Relaxed point defects in LaTiO2N (P212121)

Each is one defect in a periodic cell, named by the atoms that it adds and removes. Nearby atoms may have rearranged, and its site needn't be the most stable one. Unless it was free, the lattice is the bulk crystal's, which may come from another functional.

F in place of one O atom (FLa16N16O31Ti16, charge +1), loosely relaxed in r2SCAN:
80
Lattice="-5.6332 7.7937 5.631 -5.6332 7.7937 -5.631 -5.6332 -7.7937 5.631" pbc="T T T"
N -4.331 4.154 -2.889
N -7.168 7.48 -2.75
O -7.166 4.235 -2.637
Ti -5.824 7.752 -1.492
La -8.327 2.008 -1.362
La -2.702 2.007 -1.386
Ti -5.528 3.896 -1.438
La -8.616 5.883 -1.443
La -8.352 9.797 -1.377
O -5.506 5.871 -0.987
O -9.737 0.331 -0.172
O -4.096 0.333 -0.157
O -9.743 8.121 -0.166
N -9.763 3.629 -0.073
N -4.122 3.611 -0.067
N -9.755 11.419 -0.071
N -6.934 0.26 0.07
N -1.31 0.252 0.076
N -6.913 8.048 0.076
O -6.914 3.586 0.173
O -8.405 5.832 1.014
La -5.748 -1.985 1.435
Ti -8.346 0.01 1.448
Ti -2.752 0.006 1.389
La -11.149 1.903 1.362
La -5.517 1.903 1.387
Ti -8.558 3.907 1.364
Ti -2.921 3.914 1.367
La -11.369 5.789 1.448
La -5.763 5.785 1.439
Ti -8.325 7.8 1.421
La -11.136 9.681 1.378
Ti -8.561 11.698 1.376
La -11.396 13.562 1.42
O -8.505 1.942 1.794
O -2.86 1.93 1.809
O -8.481 9.737 1.801
O -4.354 -0.321 2.645
N -4.343 -3.633 2.742
O -9.989 -0.321 2.676
N -9.956 4.147 2.747
N -4.321 4.159 2.745
O -9.974 7.48 2.652
N -7.149 -0.267 2.883
N -12.764 7.509 2.905
N -7.139 7.517 2.888
O -7.168 -3.579 2.972
O -12.789 4.234 2.978
O -7.175 4.195 2.999
O -11.341 1.932 3.818
O -5.702 1.961 3.825
O -11.335 9.749 3.829
Ti -5.533 -3.904 4.197
La -8.546 -1.928 4.169
La -8.273 2.077 4.218
Ti -11.16 3.873 4.19
Ti -5.51 3.898 4.19
La -14.196 5.889 4.207
La -8.573 5.903 4.177
Ti -5.744 7.783 4.247
Ti -5.763 0 4.272
Ti -11.353 7.789 4.28
O -5.588 -1.942 4.627
O -11.176 5.851 4.625
O -5.552 5.852 4.614
F -9.723 0.355 5.462
N -9.756 3.599 5.56
N -6.97 0.285 5.698
O -6.925 -4.218 5.79
O -12.558 3.585 5.788
O -6.918 3.578 5.809
O -8.409 -1.94 6.62
O -8.413 5.831 6.629
O -14.035 5.84 6.652
La -11.205 1.943 7.032
Ti -8.568 3.89 7.004
Ti -8.295 -0.003 7.157
O -8.531 1.926 7.449
O -9.98 -0.32 8.24
O -11.353 1.956 9.457
